Relaxed surfaces of Ni4B3 (Pnma)

Miller indices refer to the conventional cell with roughly a = 11.8 Å, b = 3.0 Å, c = 6.5 Å. A slab's termination, or an adsorbate's site, needn't be the most stable one. Unless it was free, the lattice is the bulk crystal's, which may come from another functional.

A (101) slab (48 B and 64 Ni atoms), relaxed in r2SCAN with the first 78 atoms held:
112
Lattice="5.9625 0 0 0 13.5078 0 0 0 24.855" pbc="T T F"
Ni 2.236 8.689 5.842
Ni 5.217 8.689 5.842
Ni 2.236 0.695 5.913
Ni 5.217 0.695 5.913
Ni 0.745 6.664 6.006
Ni 3.727 6.664 6.006
Ni 2.236 11.497 6.112
Ni 5.217 11.497 6.112
B 0.745 9.983 6.293
B 3.727 9.983 6.293
Ni 2.236 4.687 6.373
Ni 5.217 4.687 6.373
B 2.236 2.625 6.649
B 5.217 2.625 6.649
B 0.745 13.019 6.558
B 3.727 13.019 6.558
B 0.745 3.518 6.889
B 3.727 3.518 6.889
B 2.236 6.868 7.224
B 5.217 6.868 7.224
B 2.236 9.874 7.396
B 5.217 9.874 7.396
Ni 0.745 1.598 7.679
Ni 3.727 1.598 7.679
Ni 0.745 8.466 7.843
Ni 3.727 8.466 7.843
Ni 2.236 13.169 8.014
Ni 5.217 13.169 8.014
Ni 0.745 11.203 8.072
Ni 3.727 11.203 8.072
Ni 0.745 5.462 8.192
Ni 3.727 5.462 8.192
Ni 2.236 3.385 8.66
Ni 5.217 3.385 8.66
Ni 2.236 7.159 9.306
Ni 5.217 7.159 9.306
B 2.236 1.206 9.363
B 5.217 1.206 9.363
B 2.236 11.805 9.426
B 5.217 11.805 9.426
Ni 2.236 9.654 9.512
Ni 5.217 9.654 9.512
B 2.236 5.188 9.675
B 5.217 5.188 9.675
B 0.745 4.231 9.877
B 3.727 4.231 9.877
Ni 0.745 13.272 10.04
Ni 3.727 13.272 10.04
B 0.745 11.122 10.126
B 3.727 11.122 10.126
Ni 0.745 2.26 10.246
Ni 3.727 2.26 10.246
B 0.745 8.213 10.189
B 3.727 8.213 10.189
Ni 0.745 6.014 10.91
Ni 3.727 6.014 10.91
Ni 2.236 3.964 11.445
Ni 5.217 3.964 11.445
Ni 2.236 11.723 11.485
Ni 5.217 11.723 11.485
Ni 0.745 9.756 11.594
Ni 3.727 9.756 11.594
Ni 2.236 1.042 11.739
Ni 5.217 1.042 11.739
Ni 2.236 7.842 11.824
Ni 5.217 7.842 11.824
B 0.745 13.098 12.125
B 3.727 13.098 12.125
B 0.745 2.621 12.301
B 3.727 2.621 12.301
B 2.236 5.819 12.414
B 5.217 5.819 12.414
B 0.745 6.739 12.843
B 3.727 6.739 12.843
B 2.236 9.937 12.957
B 5.217 9.937 12.957
B 2.236 12.968 13.132
B 5.217 12.968 13.132
Ni 0.741 4.713 13.369
Ni 3.731 4.712 13.37
Ni 0.745 11.51 13.488
Ni 3.727 11.509 13.487
Ni 2.236 2.78 13.619
Ni 5.217 2.766 13.665
Ni 0.744 0.8 13.759
Ni 3.728 0.801 13.759
Ni 0.749 8.583 13.768
Ni 3.722 8.583 13.769
Ni 2.238 6.539 14.405
Ni 5.215 6.549 14.402
B 2.237 4.219 15.044
Ni 2.236 10.297 14.96
Ni 5.217 10.291 14.96
B 5.216 4.183 15.088
B 5.217 1.356 15.341
Ni 5.216 12.749 15.26
Ni 2.237 12.776 15.252
B 0.746 7.301 15.624
B 3.726 7.301 15.631
B 2.237 8.225 15.629
B 5.216 8.216 15.649
B 0.745 11.29 15.619
B 3.727 11.288 15.623
Ni 0.801 2.725 15.655
Ni 3.671 2.724 15.656
B 0.721 0.662 15.807
B 3.751 0.66 15.806
Ni 0.739 5.24 15.825
Ni 3.732 5.241 15.829
B 2.236 1.261 15.932
Ni 0.748 9.191 16.396
Ni 3.724 9.194 16.398

A (101) slab with N added as an adsorbate (48 B, 1 N and 64 Ni atoms), relaxed in r2SCAN with the first 78 atoms held:
113
Lattice="5.9625 0 0 0 13.5078 0 0 0 24.855" pbc="T T F"
Ni 0.745 9.201 5.943
Ni 3.727 9.201 5.943
Ni 0.745 5.27 6.504
Ni 3.727 5.27 6.504
B 0.745 0.686 6.563
B 3.727 0.686 6.563
Ni 0.745 2.764 6.701
Ni 3.727 2.764 6.701
B 0.745 7.315 6.72
B 3.727 7.315 6.72
B 2.236 8.232 6.708
B 5.217 8.232 6.708
B 0.745 11.296 6.723
B 3.727 11.296 6.723
B 2.236 1.346 6.82
B 5.217 1.346 6.82
Ni 2.236 12.769 7.092
Ni 5.217 12.769 7.092
B 2.236 4.227 7.28
B 5.217 4.227 7.28
Ni 2.236 10.297 7.385
Ni 5.217 10.297 7.385
Ni 2.236 6.558 7.949
Ni 5.217 6.558 7.949
Ni 0.745 0.799 8.599
Ni 3.727 0.799 8.599
Ni 0.745 8.59 8.585
Ni 3.727 8.59 8.585
Ni 2.236 2.771 8.706
Ni 5.217 2.771 8.706
Ni 0.745 11.516 8.837
Ni 3.727 11.516 8.837
Ni 0.745 4.716 8.921
Ni 3.727 4.716 8.921
B 2.236 12.968 9.223
B 5.217 12.968 9.223
B 2.236 9.937 9.398
B 5.217 9.937 9.398
B 0.745 6.739 9.512
B 3.727 6.739 9.512
B 2.236 5.819 9.941
B 5.217 5.819 9.941
B 0.745 2.621 10.054
B 3.727 2.621 10.054
B 0.745 13.098 10.23
B 3.727 13.098 10.23
Ni 2.236 7.842 10.531
Ni 5.217 7.842 10.531
Ni 2.236 1.042 10.616
Ni 5.217 1.042 10.616
Ni 0.745 9.756 10.761
Ni 3.727 9.756 10.761
Ni 2.236 3.964 10.91
Ni 5.217 3.964 10.91
Ni 2.236 11.723 10.87
Ni 5.217 11.723 10.87
Ni 0.745 6.014 11.445
Ni 3.727 6.014 11.445
Ni 0.745 2.26 12.11
Ni 3.727 2.26 12.11
B 0.745 8.213 12.166
B 3.727 8.213 12.166
B 0.745 11.122 12.229
B 3.727 11.122 12.229
Ni 0.745 13.272 12.315
Ni 3.727 13.272 12.315
B 0.745 4.231 12.478
B 3.727 4.231 12.478
B 2.236 5.188 12.68
B 5.217 5.188 12.68
Ni 2.236 9.654 12.843
Ni 5.217 9.654 12.843
B 2.236 11.805 12.929
B 5.217 11.805 12.929
B 2.236 1.206 12.992
B 5.217 1.206 12.992
Ni 2.236 7.159 13.049
Ni 5.217 7.159 13.049
Ni 2.253 3.391 13.694
Ni 5.2 3.391 13.694
Ni 0.745 5.457 14.183
Ni 3.727 5.471 14.171
Ni 0.745 11.16 14.269
Ni 3.727 11.218 14.282
Ni 2.211 13.18 14.328
Ni 5.243 13.18 14.328
Ni 0.745 8.482 14.472
Ni 3.727 8.457 14.543
Ni 0.745 1.646 14.631
Ni 3.727 1.587 14.762
B 2.222 9.869 14.913
B 5.231 9.869 14.913
B 2.224 6.861 15.112
B 5.229 6.861 15.112
B 3.727 3.511 15.489
B 0.745 3.555 15.457
B 2.216 2.633 15.712
B 5.237 2.633 15.712
B 3.727 13.076 15.711
Ni 2.253 4.711 15.994
Ni 5.2 4.711 15.994
B 3.727 9.936 16.017
Ni 0.745 6.723 16.344
Ni 3.727 6.752 16.335
Ni 2.352 11.458 16.28
Ni 5.102 11.458 16.28
Ni 2.118 0.644 16.439
Ni 5.335 0.644 16.439
Ni 2.091 8.859 16.558
Ni 5.362 8.859 16.558
B 0.745 12.845 17.088
B 0.745 10.188 17.229
N 0.745 11.538 17.556

A (101) slab (48 B and 64 Ni atoms), relaxed in r2SCAN with the first 78 atoms held:
112
Lattice="5.9625 0 0 0 13.5078 0 0 0 24.855" pbc="T T F"
Ni 0.745 9.201 5.943
Ni 3.727 9.201 5.943
Ni 0.745 5.27 6.504
Ni 3.727 5.27 6.504
B 0.745 0.686 6.563
B 3.727 0.686 6.563
Ni 0.745 2.764 6.701
Ni 3.727 2.764 6.701
B 0.745 7.315 6.72
B 3.727 7.315 6.72
B 2.236 8.232 6.708
B 5.217 8.232 6.708
B 0.745 11.296 6.723
B 3.727 11.296 6.723
B 2.236 1.346 6.82
B 5.217 1.346 6.82
Ni 2.236 12.769 7.092
Ni 5.217 12.769 7.092
B 2.236 4.227 7.28
B 5.217 4.227 7.28
Ni 2.236 10.297 7.385
Ni 5.217 10.297 7.385
Ni 2.236 6.558 7.949
Ni 5.217 6.558 7.949
Ni 0.745 0.799 8.599
Ni 3.727 0.799 8.599
Ni 0.745 8.59 8.585
Ni 3.727 8.59 8.585
Ni 2.236 2.771 8.706
Ni 5.217 2.771 8.706
Ni 0.745 11.516 8.837
Ni 3.727 11.516 8.837
Ni 0.745 4.716 8.921
Ni 3.727 4.716 8.921
B 2.236 12.968 9.223
B 5.217 12.968 9.223
B 2.236 9.937 9.398
B 5.217 9.937 9.398
B 0.745 6.739 9.512
B 3.727 6.739 9.512
B 2.236 5.819 9.941
B 5.217 5.819 9.941
B 0.745 2.621 10.054
B 3.727 2.621 10.054
B 0.745 13.098 10.23
B 3.727 13.098 10.23
Ni 2.236 7.842 10.531
Ni 5.217 7.842 10.531
Ni 2.236 1.042 10.616
Ni 5.217 1.042 10.616
Ni 0.745 9.756 10.761
Ni 3.727 9.756 10.761
Ni 2.236 3.964 10.91
Ni 5.217 3.964 10.91
Ni 2.236 11.723 10.87
Ni 5.217 11.723 10.87
Ni 0.745 6.014 11.445
Ni 3.727 6.014 11.445
Ni 0.745 2.26 12.11
Ni 3.727 2.26 12.11
B 0.745 8.213 12.166
B 3.727 8.213 12.166
B 0.745 11.122 12.229
B 3.727 11.122 12.229
Ni 0.745 13.272 12.315
Ni 3.727 13.272 12.315
B 0.745 4.231 12.478
B 3.727 4.231 12.478
B 2.236 5.188 12.68
B 5.217 5.188 12.68
Ni 2.236 9.654 12.843
Ni 5.217 9.654 12.843
B 2.236 11.805 12.929
B 5.217 11.805 12.929
B 2.236 1.206 12.992
B 5.217 1.206 12.992
Ni 2.236 7.159 13.049
Ni 5.217 7.159 13.049
Ni 2.235 3.386 13.695
Ni 5.218 3.386 13.695
Ni 0.745 5.462 14.164
Ni 3.727 5.462 14.164
Ni 0.745 11.203 14.283
Ni 3.727 11.205 14.286
Ni 2.234 13.169 14.342
Ni 5.219 13.169 14.342
Ni 0.745 8.468 14.515
Ni 3.726 8.468 14.515
Ni 0.746 1.598 14.681
Ni 3.727 1.599 14.674
B 2.237 9.874 14.958
B 5.216 9.874 14.958
B 2.236 6.864 15.129
B 5.217 6.864 15.129
B 0.746 3.517 15.472
B 3.727 3.519 15.466
B 2.238 2.627 15.707
B 5.216 2.627 15.707
B 0.746 13.029 15.798
B 3.727 13.016 15.794
Ni 2.236 4.689 15.983
Ni 5.218 4.689 15.983
B 0.745 9.987 16.067
B 3.727 9.987 16.067
Ni 2.23 11.498 16.246
Ni 5.223 11.498 16.246
Ni 0.745 6.668 16.348
Ni 3.727 6.668 16.349
Ni 2.245 0.696 16.443
Ni 5.208 0.696 16.443
Ni 2.234 8.693 16.517
Ni 5.219 8.693 16.516
